Relaxed surfaces of FrMoO3F (P4bm)

Miller indices refer to the conventional cell with roughly a = 7.8 Å, c = 6.7 Å. A slab's termination, or an adsorbate's site, needn't be the most stable one. Unless it was free, the lattice is the bulk crystal's, which may come from another functional.

A (001) slab (8 F, 8 Fr, 8 Mo and 24 O atoms), relaxed in r2SCAN+rVV10 with the first 12 atoms held:
48
Lattice="7.8374 0 0 0 7.8374 0 0 0 29.9708" pbc="T T F"
O 1.977 1.942 13.338
O 5.896 1.977 13.338
O 1.942 5.86 13.338
O 5.86 5.896 13.338
Fr 0 0 14.98
Fr 3.919 0 14.991
Fr 0 3.919 14.991
Fr 3.919 3.919 14.98
F 2.008 1.911 16.277
F 5.927 2.008 16.277
F 1.911 5.83 16.277
F 5.83 5.927 16.277
Fr 3.919 0 8.698
Fr 0 3.919 8.698
F 1.995 1.924 9.635
F 5.914 1.995 9.635
F 1.924 5.842 9.635
F 5.842 5.914 9.635
O 5.851 0.001 11.468
O 3.92 1.932 11.468
O 0.001 1.987 11.468
O 1.932 3.918 11.468
O 5.905 3.92 11.468
O 3.918 5.905 11.468
O 7.836 5.851 11.468
O 1.987 7.836 11.468
Mo 5.668 1.749 11.627
Mo 1.749 2.169 11.627
Mo 6.088 5.668 11.627
Mo 2.169 6.088 11.627
O 1.96 -0.001 18.093
O 5.877 0.001 18.093
O 0.001 1.96 18.093
O 3.919 1.958 18.093
O 1.958 3.918 18.093
O 5.879 3.919 18.093
O -0.001 5.877 18.093
O 3.918 5.879 18.093
Mo 5.663 1.744 18.256
Mo 1.744 2.175 18.256
Mo 6.093 5.663 18.256
Mo 2.175 6.093 18.256
O 1.988 1.93 19.961
O 5.907 1.988 19.961
O 1.93 5.849 19.961
O 5.849 5.907 19.961
Fr 0 0 21.003
Fr 3.919 3.919 21.003

A (100) slab (8 F, 8 Fr, 8 Mo and 24 O atoms), relaxed in r2SCAN+rVV10:
48
Lattice="6.6409 0 0 0 7.8374 0 0 0 32.4717" pbc="T T F"
F 6.085 0.535 7.69
O 6.091 3.423 8.086
O 1.85 2.058 8.612
Mo 0.128 1.97 8.665
Fr 3.717 4.016 10.231
O 6.237 1.789 10.334
Fr 3.498 0.035 10.374
O 6.376 6.217 10.412
O 1.711 2.095 12.088
O 6.452 4.008 12.062
Mo 0.035 5.79 12.053
O 1.761 5.983 12.216
F 4.66 2.086 12.349
F 4.672 6.033 12.438
Mo 0.047 1.898 12.546
O 6.518 0.137 12.556
Fr 3.307 4.026 14.243
Fr 3.354 0.093 14.305
O 0.016 2.281 14.262
O 6.563 5.785 14.28
O 6.569 0.091 16.004
Mo 0.097 6.169 15.989
F 4.761 2.011 16.134
O 1.803 2.036 16.238
O 1.803 5.955 16.234
F 4.761 5.93 16.337
Mo 0.097 2.25 16.483
O 6.569 4.01 16.467
Fr 3.307 0.107 18.229
O 6.563 1.867 18.192
Fr 3.354 4.011 18.166
O 0.016 6.2 18.209
O 6.518 4.056 19.916
Mo 0.047 5.817 19.925
F 4.672 2.114 20.034
F 4.66 6.005 20.123
O 1.761 2.065 20.256
O 6.452 0.089 20.41
Mo 0.035 1.871 20.418
O 1.711 6.014 20.383
O 6.376 2.298 22.06
Fr 3.498 3.954 22.098
O 6.237 5.708 22.138
Fr 3.717 0.097 22.241
Mo 0.128 5.888 23.807
O 1.85 5.977 23.86
O 6.091 7.342 24.386
F 6.085 4.454 24.782

A (001) slab (8 F, 8 Fr, 8 Mo and 24 O atoms), relaxed in r2SCAN+rVV10 with the first 24 atoms held:
48
Lattice="7.8374 0 0 0 7.8374 0 0 0 28.3401" pbc="T T F"
O 5.864 0.002 11.466
O 3.921 1.945 11.466
O 0.002 1.973 11.466
O 1.945 3.917 11.466
O 5.892 3.921 11.466
O 3.917 5.892 11.466
O 7.836 5.864 11.466
O 1.973 7.836 11.466
Mo 5.668 1.75 11.647
Mo 1.75 2.169 11.647
Mo 6.088 5.668 11.647
Mo 2.169 6.088 11.647
O 1.977 1.942 13.349
O 5.896 1.977 13.349
O 1.942 5.86 13.349
O 5.86 5.896 13.349
Fr 0 0 14.991
Fr 3.919 0 15.002
Fr 0 3.919 15.002
Fr 3.919 3.919 14.991
F 2.008 1.911 16.288
F 5.927 2.008 16.288
F 1.911 5.83 16.288
F 5.83 5.927 16.288
Fr 3.919 0 8.807
Fr 0 3.919 8.807
Fr 0 0 8.9
Fr 3.919 3.919 8.9
F 1.967 1.951 9.5
F 5.886 1.967 9.5
F 1.951 5.87 9.5
F 5.87 5.886 9.5
O 1.973 0.011 18.121
O 3.908 1.946 18.121
O 7.827 1.973 18.121
O 1.946 3.929 18.121
O 5.892 3.908 18.121
O 0.011 5.864 18.121
O 3.929 5.892 18.121
O 5.864 7.827 18.121
Mo 5.696 1.778 18.398
Mo 1.778 2.141 18.398
Mo 6.06 5.696 18.398
Mo 2.141 6.06 18.398
O 5.853 1.934 20.053
O 1.934 1.984 20.053
O 1.984 5.903 20.053
O 5.903 5.853 20.053

A (201) slab (16 F, 16 Fr, 16 Mo and 48 O atoms), relaxed in r2SCAN+rVV10 with the first 36 atoms held:
96
Lattice="7.8374 0 0 0 15.4217 0 0 0 30.1966" pbc="T T F"
Mo 2.169 0.913 13.322
Mo 1.75 8.623 13.322
O 7.836 0.643 13.423
O 3.917 0.657 13.399
O 0.002 8.368 13.399
O 3.921 8.354 13.423
Fr 0 4.682 13.515
Fr 3.919 4.691 13.52
Fr 0 12.402 13.52
Fr 3.919 12.392 13.515
Mo 6.088 0.7 13.684
Mo 5.668 8.41 13.684
O 1.942 2.263 14.383
O 5.86 2.281 14.353
O 1.977 9.974 14.383
O 5.896 9.992 14.353
O 1.973 7.364 15.1
O 5.864 7.366 15.097
O 1.945 15.075 15.1
O 5.892 15.077 15.097
F 5.83 4.827 15.82
F 5.927 12.538 15.82
F 1.911 4.778 15.903
F 2.008 12.489 15.903
Mo 2.169 6.632 16.697
Mo 1.75 14.343 16.697
O 3.917 6.376 16.774
O 7.836 6.362 16.798
O 0.002 14.087 16.774
O 3.921 14.073 16.798
Fr 0 2.699 16.895
Fr 3.919 2.69 16.89
Fr 0 10.401 16.89
Fr 3.919 10.41 16.895
Mo 6.088 6.419 17.058
Mo 5.668 14.13 17.058
O 1.918 4.057 8.51
O 2 11.768 8.51
F 5.935 1.542 8.823
F 5.821 9.252 8.823
F 2.045 1.275 9.093
F 1.874 8.985 9.093
Mo 1.747 3.078 9.892
Mo 2.171 10.789 9.892
O 7.808 2.771 10
Fr 0.031 6.887 10.012
O 3.948 10.482 10
Fr 3.888 14.598 10.012
O 3.968 2.733 10.06
Fr 3.872 6.982 10.079
O 7.788 10.444 10.06
Fr 0.046 14.693 10.079
Mo 5.711 2.744 10.323
Mo 6.045 10.455 10.323
O 5.917 4.432 10.675
O 5.839 12.143 10.675
O 2.01 4.242 11.167
O 1.909 11.953 11.167
O 1.955 1.597 11.734
O 1.964 9.307 11.734
O 5.891 1.763 11.769
O 5.865 9.474 11.769
F 5.928 6.895 12.361
F 5.828 14.606 12.361
F 2.009 6.759 12.528
F 1.91 14.47 12.528
O 5.901 0.289 17.743
O 5.855 8 17.743
O 1.978 0.245 17.809
O 1.94 7.956 17.809
O 1.975 5.276 18.421
O 1.944 12.986 18.421
O 5.877 5.376 18.454
O 5.879 13.087 18.454
F 5.915 2.769 19.113
F 5.842 10.48 19.113
Mo 1.78 4.607 20.036
Mo 2.139 12.317 20.036
O 0.031 4.317 20.066
O 3.862 4.296 20.134
O 0.056 12.007 20.134
O 3.887 12.027 20.066
Fr 7.785 0.381 20.285
F 1.962 2.657 20.279
Fr 3.971 8.092 20.285
F 1.956 10.368 20.279
Fr 4.004 0.502 20.428
Mo 5.655 4.297 20.445
Fr 7.752 8.213 20.428
Mo 6.101 12.008 20.445
O 1.926 5.88 21.175
O 5.914 5.854 21.159
O 1.993 13.591 21.175
O 5.842 13.565 21.159
O 5.844 3.179 21.724
O 5.912 10.89 21.724

A (110) slab (8 F, 8 Fr, 8 Mo and 24 O atoms), relaxed in r2SCAN+rVV10 with the first 20 atoms held:
48
Lattice="6.6409 0 0 0 11.0838 0 0 0 27.7812" pbc="T T F"
Mo 0.076 0.297 12.515
Fr 3.431 2.771 12.515
Mo 0.076 5.245 12.515
O 1.778 5.567 12.515
F 4.717 5.61 12.515
Fr 3.431 8.313 12.515
F 4.717 11.015 12.515
O 1.778 11.059 12.515
O 6.536 1.394 13.889
O 6.536 4.148 13.889
O 6.536 6.939 13.892
O 6.536 9.687 13.892
Mo 0.076 8.313 14.989
F 4.717 2.771 15.217
Fr 3.42 0 15.286
O 1.778 2.771 15.261
Fr 3.42 5.542 15.286
O 1.778 8.313 15.311
F 4.717 8.313 15.354
Mo 0.076 2.771 15.582
O 0.184 1.372 8.341
O 0.184 4.17 8.341
F 5.619 8.313 8.581
Fr 3.412 0.302 9.304
Fr 3.412 5.239 9.304
Mo 0.232 2.771 9.358
O 1.815 8.313 9.585
F 4.867 2.771 9.704
O 1.895 2.771 9.957
Mo 0.157 8.313 10.026
O 6.475 6.923 11.01
O 6.475 9.702 11.01
O 6.529 1.353 11.148
O 6.529 4.189 11.148
O 6.459 6.934 16.643
O 6.459 9.691 16.643
O 6.548 1.394 16.675
O 6.548 4.148 16.675
O 1.894 0.079 18.017
O 1.894 5.463 18.017
Mo 0.207 5.89 18.022
Mo 0.207 10.736 18.022
Fr 3.384 2.771 18.204
Fr 3.671 8.313 18.545
F 5.343 0.651 18.741
F 5.343 4.89 18.741
O 0.105 6.941 19.359
O 0.105 9.685 19.359
